Relaxed structures from a DFT study of one Na atom on free-standing pristine monolayer 1H-MoS2, at 6% biaxial tension

They can include metastable forms and reference structures, such as a clean host or a free molecule. Learned potentials proposed many of the starting structures, and made any amorphous part.

A slab (Mo27NaS54, net moment 1 μB), relaxed in r2SCAN+rVV10:
82
Lattice="15.1323 8.7367 0 -15.1323 8.7367 0 0 0 17" pbc="T T F"
S -1.695 0.977 6.038
S 1.691 0.976 6.037
S -6.734 3.887 6.025
S -3.376 3.886 6.026
S -0.002 3.887 6.025
S 3.372 3.888 6.028
S 6.732 3.887 6.025
S -11.768 6.793 6.026
S -8.409 6.798 6.023
S -5.049 6.798 6.022
S -1.686 6.792 6.023
S 1.683 6.791 6.023
S 5.048 6.797 6.024
S 8.407 6.8 6.025
S 11.764 6.793 6.026
S -10.08 9.715 6.026
S -6.724 9.711 6.022
S -3.364 9.703 6.022
S -0.001 9.699 6.024
S 3.361 9.702 6.023
S 6.721 9.71 6.024
S 10.079 9.716 6.027
S -5.042 12.62 6.023
S -1.681 12.609 6.026
S 1.679 12.607 6.027
S 5.039 12.619 6.024
S 0 15.52 6.037
Mo -3.387 1.955 7.531
Mo -0.001 1.953 7.522
Mo 3.383 1.954 7.53
Mo -8.412 4.856 7.522
Mo -5.054 4.86 7.524
Mo -1.69 4.855 7.523
Mo 1.685 4.856 7.523
Mo 5.053 4.86 7.525
Mo 8.412 4.857 7.523
Mo -13.441 7.76 7.523
Mo -10.085 7.769 7.523
Mo -6.727 7.77 7.52
Mo -3.367 7.764 7.52
Mo -0.001 7.76 7.521
Mo 3.364 7.763 7.522
Mo 6.725 7.77 7.523
Mo 10.083 7.772 7.525
Mo 13.44 7.76 7.523
Mo -8.399 10.683 7.524
Mo -5.042 10.678 7.521
Mo -1.683 10.667 7.523
Mo 1.681 10.667 7.523
Mo 5.04 10.676 7.522
Mo 8.396 10.683 7.525
Mo -3.363 13.584 7.523
Mo -0.002 13.565 7.53
Mo 3.361 13.585 7.524
S -1.696 0.98 9.015
S 1.694 0.979 9.016
S -6.736 3.889 9.022
S -3.377 3.895 9.022
S -0.002 3.89 9.018
S 3.373 3.895 9.022
S 6.734 3.888 9.022
S -11.765 6.792 9.02
S -8.407 6.798 9.019
S -5.049 6.801 9.019
S -1.687 6.794 9.018
S 1.682 6.793 9.02
S 5.048 6.799 9.021
S 8.405 6.799 9.021
S 11.763 6.791 9.019
S -10.073 9.712 9.021
S -6.721 9.71 9.019
S -3.365 9.702 9.019
S -0.001 9.696 9.02
S 3.362 9.701 9.021
S 6.718 9.71 9.022
S 10.071 9.713 9.024
S -5.042 12.618 9.02
S -1.687 12.603 9.021
S 1.684 12.603 9.022
S 5.041 12.617 9.02
S 0 15.515 9.016
Na 0.004 17.468 10.978

A slab (Mo27NaS54, net moment 1 μB), relaxed in r2SCAN+rVV10:
82
Lattice="15.1323 8.7367 0 -15.1323 8.7367 0 0 0 17" pbc="T T F"
S -6.713 3.875 6.022
S -3.356 3.879 6.023
S 0.019 3.88 6.03
S 3.395 3.877 6.023
S -8.391 6.786 6.02
S -5.032 6.787 6.022
S -1.669 6.785 6.02
S 1.708 6.786 6.021
S 5.071 6.787 6.022
S 8.431 6.785 6.021
S -13.423 9.691 6.031
S -10.063 9.701 6.02
S -6.705 9.697 6.02
S -3.345 9.695 6.02
S 0.019 9.691 6.02
S 3.384 9.694 6.019
S 6.745 9.698 6.019
S 10.102 9.7 6.021
S 13.463 9.691 6.031
S -8.381 12.613 6.022
S -5.023 12.607 6.02
S -1.661 12.6 6.022
S 1.7 12.6 6.022
S 5.062 12.607 6.019
S -3.342 15.513 6.021
S 0.019 15.506 6.024
S 3.381 15.512 6.021
Mo -3.359 1.94 7.521
Mo 0.02 1.93 7.512
Mo -5.036 4.848 7.523
Mo 5.074 4.849 7.523
Mo -1.679 4.852 7.522
Mo 1.718 4.85 7.521
Mo -10.07 7.756 7.518
Mo -6.71 7.758 7.519
Mo -3.349 7.758 7.519
Mo 0.018 7.752 7.518
Mo 3.388 7.758 7.519
Mo 6.75 7.758 7.519
Mo 10.11 7.754 7.518
Mo -11.733 10.675 7.522
Mo -8.382 10.67 7.52
Mo -5.025 10.666 7.519
Mo -1.663 10.661 7.519
Mo 1.702 10.66 7.519
Mo 5.063 10.666 7.518
Mo 8.42 10.67 7.519
Mo -6.701 13.58 7.519
Mo -3.343 13.572 7.52
Mo 0.02 13.566 7.524
Mo 3.382 13.571 7.519
Mo 6.739 13.581 7.519
Mo -1.662 16.471 7.522
Mo 1.7 16.472 7.522
S -3.356 3.879 9.019
S 0.018 3.888 9.008
S 3.395 3.878 9.019
S -8.392 6.786 9.016
S -5.033 6.79 9.018
S -1.669 6.79 9.016
S 1.708 6.79 9.015
S 5.071 6.791 9.018
S 8.431 6.785 9.016
S -13.416 9.687 9.009
S -10.059 9.698 9.017
S -6.705 9.697 9.018
S -3.346 9.696 9.017
S 0.019 9.69 9.016
S 3.385 9.695 9.017
S 6.744 9.698 9.017
S 10.098 9.699 9.015
S 13.456 9.687 9.008
S -8.378 12.612 9.018
S -5.024 12.606 9.018
S -1.663 12.597 9.018
S 1.703 12.597 9.018
S 5.062 12.606 9.018
S 8.416 12.611 9.018
S -3.345 15.51 9.017
S 0.019 15.505 9.02
S 3.385 15.51 9.015
Na 0.017 1.93 10.981
